Relaxed crystal structures

Sr2WO5 (Pnma), relaxed in HSE06:
{"group": "Pnma", "cell": {"a": 7.246, "b": 5.55, "c": 10.916}, "sites": [["Sr", "4c", 0.0204, 0.25, 0.2174], ["Sr", "4c", 0.3144, 0.25, 0.9149], ["W", "4c", 0.3126, 0.25, 0.5638], ["O", "4a", 0, 0, 0], ["O", "4c", 0.2296, 0.25, 0.3947], ["O", "4c", 0.4561, 0.25, 0.7043], ["O", "8d", 0.1622, 0.0033, 0.6085]]}

SrWO4 (I41/a), relaxed in HSE06:
{"group": "I4_1/a", "origin": 2, "cell": {"a": 5.448, "c": 11.979}, "sites": [["Sr", "4a", 0, 0.25, 0.125], ["W", "4b", 0, 0.25, 0.625], ["O", "16f", 0.1379, 0.0153, 0.7069]]}

Sr3W2O9 (C2/c), relaxed in HSE06:
{"group": "C2/c", "cell": {"a": 9.658, "b": 5.599, "c": 13.803, "beta": 103.15}, "sites": [["Sr", "4e", 0, 0.2383, 0.25], ["Sr", "8f", 0.1032, 0.2525, 0.5625], ["W", "8f", 0.1986, 0.2622, 0.8434], ["O", "4e", 0, 0.7404, 0.25], ["O", "8f", 0.1174, 0.2005, 0.0918], ["O", "8f", 0.1198, 0.4838, 0.9117], ["O", "8f", 0.1593, 0.003, 0.4044], ["O", "8f", 0.2453, 0.4173, 0.2628]]}

Sr3WO6 (P21/c), relaxed in HSE06:
{"group": "P2_1/c", "cell": {"a": 5.816, "b": 6.059, "c": 10.183, "beta": 124.91}, "sites": [["Sr", "2a", 0, 0, 0], ["Sr", "4e", 0.2309, 0.0507, 0.745], ["W", "2d", 0.5, 0, 0.5], ["O", "4e", 0.1874, 0.1734, 0.4555], ["O", "4e", 0.269, 0.7387, 0.4349], ["O", "4e", 0.3859, 0.0474, 0.2838]]}

Sr3WO6 (R-3), relaxed in HSE06:
{"group": "R-3", "cell": {"a": 9.805, "c": 11.496}, "sites": [["W", "3a", 0, 0, 0], ["W", "3b", 0, 0, 0.5], ["Sr", "18f", 0.0402, 0.269, 0.2067], ["O", "18f", 0.0272, 0.1764, 0.4074], ["O", "18f", 0.1702, 0.1446, 0.0983]]}
